Relaxed structures from a DFT study of F2 adsorbed on bare NiAl(110)

They can include metastable forms and reference structures, such as a clean host or a free molecule. Learned potentials proposed many of the starting structures, and made any amorphous part.

A slab (Al32F2Ni32), relaxed in r2SCAN+rVV10 with the first 32 atoms held:
66
Lattice="11.4299 0 0 -5.7149 8.0822 0 0 0 23" pbc="T T F"
Al 1.429 0 5
Al 4.286 0 5
Al 7.144 0 5
Al 10.001 0 5
Ni 0 2.021 5
Ni 2.857 2.021 5
Ni 5.715 2.021 5
Ni 8.572 2.021 5
Al -1.429 4.041 5
Al 1.429 4.041 5
Al 4.286 4.041 5
Al 7.144 4.041 5
Ni -2.857 6.062 5
Ni 0 6.062 5
Ni 2.857 6.062 5
Ni 5.715 6.062 5
Ni 0 0 7.021
Ni 2.857 0 7.021
Ni 5.715 0 7.021
Ni 8.572 0 7.021
Al -1.429 2.021 7.021
Al 1.429 2.021 7.021
Al 4.286 2.021 7.021
Al 7.144 2.021 7.021
Ni -2.857 4.041 7.021
Ni 0 4.041 7.021
Ni 2.857 4.041 7.021
Ni 5.715 4.041 7.021
Al -4.286 6.062 7.021
Al -1.429 6.062 7.021
Al 1.429 6.062 7.021
Al 4.286 6.062 7.021
Ni 0.002 1.988 8.989
Ni 2.86 2.018 8.998
Ni 5.703 2.036 8.994
Ni 8.574 2.008 9.017
Al -1.429 4.034 9.027
Al 1.426 4.029 9.014
Al 4.286 4.046 9.025
Al 7.147 4.034 9.027
Ni -2.848 6.053 9.018
Ni 5.737 6.055 8.999
Al -4.282 8.074 9.028
Al -1.441 8.077 9.008
Al 4.279 8.065 9.042
Ni 2.819 6.055 9.103
Al 1.432 8.076 9.051
Ni 0.013 6.062 9.154
Ni 5.646 0.094 10.861
Ni 0.021 3.928 10.876
Ni -2.849 4.035 10.928
Ni 2.833 4.035 10.907
Ni 5.719 4.036 10.927
Ni -2.852 8.068 10.923
Ni 5.729 8.058 10.928
Ni 8.6 0.035 10.96
Al 1.448 1.99 11.148
Al 7.132 2.046 11.112
Al 10.006 2 11.132
Al 4.334 6.026 11.1
Al 4.259 2.049 11.154
Al -4.274 6.048 11.153
Al -1.456 6.045 11.238
Al 1.334 5.978 11.433
F -0.202 6.075 12.586
F 2.309 6.787 12.631

A slab (Al32F2Ni32), relaxed in r2SCAN+rVV10 with the first 32 atoms held:
66
Lattice="11.4299 0 0 -5.7149 8.0822 0 0 0 23" pbc="T T F"
Al 1.429 0 5
Al 4.286 0 5
Al 7.144 0 5
Al 10.001 0 5
Ni 0 2.021 5
Ni 2.857 2.021 5
Ni 5.715 2.021 5
Ni 8.572 2.021 5
Al -1.429 4.041 5
Al 1.429 4.041 5
Al 4.286 4.041 5
Al 7.144 4.041 5
Ni -2.857 6.062 5
Ni 0 6.062 5
Ni 2.857 6.062 5
Ni 5.715 6.062 5
Ni 0 0 7.021
Ni 2.857 0 7.021
Ni 5.715 0 7.021
Ni 8.572 0 7.021
Al -1.429 2.021 7.021
Al 1.429 2.021 7.021
Al 4.286 2.021 7.021
Al 7.144 2.021 7.021
Ni -2.857 4.041 7.021
Ni 0 4.041 7.021
Ni 2.857 4.041 7.021
Ni 5.715 4.041 7.021
Al -4.286 6.062 7.021
Al -1.429 6.062 7.021
Al 1.429 6.062 7.021
Al 4.286 6.062 7.021
Al 7.171 0.004 9.018
Al 10.001 0.001 9.024
Ni -0.001 2.03 9.005
Ni 8.596 2.03 8.985
Al -1.415 4.047 9.027
Al 1.428 4.041 9.016
Al 4.272 4.035 9.027
Al 7.144 4.042 9.003
Ni 2.859 6.053 9.005
Ni 5.691 6.054 8.985
Al -4.314 8.079 9.019
Al 4.286 0.001 9.103
Ni 2.861 2.001 9.072
Ni 5.7 2.015 9.079
Ni -2.842 6.068 9.079
Ni -0.003 6.082 9.071
Ni 2.676 0.001 10.929
Ni 5.898 -0.001 10.928
Ni 8.619 0.012 10.94
Ni 0.023 4.046 10.928
Ni 2.833 4.037 10.928
Ni 5.721 4.032 10.893
Ni -2.863 4.052 10.894
Ni 5.668 8.072 10.94
Al -1.417 2.046 11.146
Al 7.226 2.059 11.096
Al 4.273 6.038 11.146
Al 7.06 6.025 11.095
Al 1.38 2.029 11.154
Al 4.255 2.083 11.22
Al -1.398 6.002 11.217
Al 1.477 6.054 11.155
F 4.846 1.232 12.586
F -1.996 6.856 12.579

A slab (Al32F2Ni32), relaxed in rev-vdW-DF2 with the first 32 atoms held:
66
Lattice="11.5225 0 0 -5.7612 8.1476 0 0 0 23.1863" pbc="T T F"
Al 1.441 0 5.04
Al 4.321 0 5.04
Al 7.202 0 5.04
Al 10.082 0 5.04
Ni 0 2.037 5.04
Ni 2.88 2.037 5.04
Ni 5.761 2.037 5.04
Ni 8.641 2.037 5.04
Al -1.441 4.074 5.04
Al 1.441 4.074 5.04
Al 4.321 4.074 5.04
Al 7.202 4.074 5.04
Ni -2.88 6.111 5.04
Ni 0 6.111 5.04
Ni 2.88 6.111 5.04
Ni 5.761 6.111 5.04
Ni 0 0 7.078
Ni 2.88 0 7.078
Ni 5.761 0 7.078
Ni 8.641 0 7.078
Al -1.441 2.037 7.078
Al 1.441 2.037 7.078
Al 4.321 2.037 7.078
Al 7.202 2.037 7.078
Ni -2.88 4.074 7.078
Ni 0 4.074 7.078
Ni 2.88 4.074 7.078
Ni 5.761 4.074 7.078
Al -4.321 6.111 7.078
Al -1.441 6.111 7.078
Al 1.441 6.111 7.078
Al 4.321 6.111 7.078
Al 1.435 0.008 9.101
Al 4.319 0.015 9.12
Al 7.207 0.009 9.1
Ni 2.871 2.037 9.093
Ni 5.771 2.037 9.092
Al -1.441 4.084 9.076
Al 1.434 4.065 9.1
Al 4.323 4.059 9.12
Al 7.207 4.066 9.101
Ni -2.886 6.141 9.056
Ni 0 6.143 9.056
Ni 2.88 6.079 9.056
Ni 5.767 6.081 9.056
Al 4.321 8.138 9.076
Ni -0.022 2.036 9.216
Ni 8.664 2.038 9.216
Ni 2.847 0.034 11.029
Ni 5.798 0.034 11.028
Ni 2.844 4.04 11.028
Ni 5.795 4.04 11.029
Ni -2.85 4.172 10.956
Ni -0.033 4.173 10.957
Ni 2.913 8.049 10.957
Ni 5.729 8.05 10.956
Al 4.327 6.046 11.236
Al 1.44 6.111 11.232
Al -1.446 6.176 11.236
Al 4.321 2.037 11.254
Al -4.321 6.111 11.251
Al 1.387 2.035 11.372
Al 7.255 2.039 11.372
Al -1.44 2.037 11.503
F -0.011 2.048 12.733
F 8.657 2.026 12.732

A slab (Al32F2Ni32), relaxed in vdW-DF2 with the first 32 atoms held:
66
Lattice="11.7522 0 0 -5.8761 8.3101 0 0 0 23.6486" pbc="T T F"
Al 1.469 0 5.141
Al 4.407 0 5.141
Al 7.346 0 5.141
Al 10.283 0 5.141
Ni 0 2.078 5.141
Ni 2.938 2.078 5.141
Ni 5.876 2.078 5.141
Ni 8.814 2.078 5.141
Al -1.469 4.155 5.141
Al 1.469 4.155 5.141
Al 4.407 4.155 5.141
Al 7.346 4.155 5.141
Ni -2.938 6.233 5.141
Ni 0 6.233 5.141
Ni 2.938 6.233 5.141
Ni 5.876 6.233 5.141
Ni 0 0 7.219
Ni 2.938 0 7.219
Ni 5.876 0 7.219
Ni 8.814 0 7.219
Al -1.469 2.078 7.219
Al 1.469 2.078 7.219
Al 4.407 2.078 7.219
Al 7.346 2.078 7.219
Ni -2.938 4.155 7.219
Ni 0 4.155 7.219
Ni 2.938 4.155 7.219
Ni 5.876 4.155 7.219
Al -4.407 6.233 7.219
Al -1.469 6.233 7.219
Al 1.469 6.233 7.219
Al 4.407 6.233 7.219
Ni 2.936 2.078 9.25
Ni 5.878 2.077 9.249
Ni 2.937 6.195 9.224
Ni 5.882 6.196 9.223
Ni -2.944 6.269 9.223
Ni 0.001 6.271 9.223
Al 1.466 0.011 9.292
Al 4.406 0.016 9.319
Al 7.349 0.012 9.29
Al 1.465 4.143 9.29
Al 4.409 4.14 9.319
Al 7.348 4.145 9.291
Al -1.469 4.166 9.259
Al 4.407 8.3 9.259
Ni -0.02 2.077 9.412
Ni 8.834 2.079 9.412
Ni -2.905 4.276 11.18
Ni -0.035 4.277 11.18
Ni 2.973 8.189 11.181
Ni 5.842 8.19 11.179
Ni 2.897 0.044 11.277
Ni 5.922 0.044 11.274
Ni 2.893 4.111 11.274
Ni 5.918 4.112 11.277
Al 4.407 2.078 11.486
Al -4.407 6.233 11.484
Al 1.469 6.233 11.466
Al 4.413 6.155 11.468
Al -1.475 6.31 11.468
Al 1.416 2.075 11.628
Al 7.399 2.08 11.627
Al -1.468 2.078 11.774
F -0.025 2.086 12.992
F 8.843 2.069 12.991

A slab (Al32F2Ni32), relaxed in RPBE with the first 32 atoms held:
66
Lattice="11.6665 0 0 -5.8332 8.2494 0 0 0 23.4761" pbc="T T F"
Al 1.459 0 5.104
Al 4.375 0 5.104
Al 7.292 0 5.104
Al 10.208 0 5.104
Ni 0 2.063 5.104
Ni 2.916 2.063 5.104
Ni 5.833 2.063 5.104
Ni 8.749 2.063 5.104
Al -1.459 4.125 5.104
Al 1.459 4.125 5.104
Al 4.375 4.125 5.104
Al 7.292 4.125 5.104
Ni -2.916 6.188 5.104
Ni 0 6.188 5.104
Ni 2.916 6.188 5.104
Ni 5.833 6.188 5.104
Ni 0 0 7.166
Ni 2.916 0 7.166
Ni 5.833 0 7.166
Ni 8.749 0 7.166
Al -1.459 2.063 7.166
Al 1.459 2.063 7.166
Al 4.375 2.063 7.166
Al 7.292 2.063 7.166
Ni -2.916 4.125 7.166
Ni 0 4.125 7.166
Ni 2.916 4.125 7.166
Ni 5.833 4.125 7.166
Al -4.375 6.188 7.166
Al -1.459 6.188 7.166
Al 1.459 6.188 7.166
Al 4.375 6.188 7.166
Al 1.453 0.008 9.218
Al 4.373 0.017 9.237
Al 7.298 0.009 9.217
Ni 2.905 2.063 9.206
Ni 5.845 2.062 9.206
Al -1.458 4.137 9.193
Al 1.452 4.116 9.217
Al 4.377 4.109 9.237
Al 7.297 4.117 9.218
Ni -2.922 6.217 9.167
Ni 0 6.219 9.167
Ni 2.916 6.156 9.167
Ni 5.839 6.157 9.166
Al 4.375 8.237 9.193
Ni -0.027 2.062 9.331
Ni 8.777 2.063 9.331
Ni -2.886 4.224 11.103
Ni -0.032 4.225 11.103
Ni 2.948 8.15 11.104
Ni 5.802 8.151 11.102
Ni 2.883 0.035 11.179
Ni 5.87 0.035 11.177
Ni 2.88 4.091 11.177
Ni 5.868 4.09 11.179
Al 1.458 6.187 11.347
Al 4.375 2.063 11.376
Al 4.381 6.121 11.351
Al -4.375 6.188 11.364
Al -1.464 6.254 11.351
Al 1.399 2.061 11.495
Al 7.351 2.064 11.494
Al -1.458 2.063 11.647
F -0.011 2.073 12.897
F 8.766 2.051 12.896
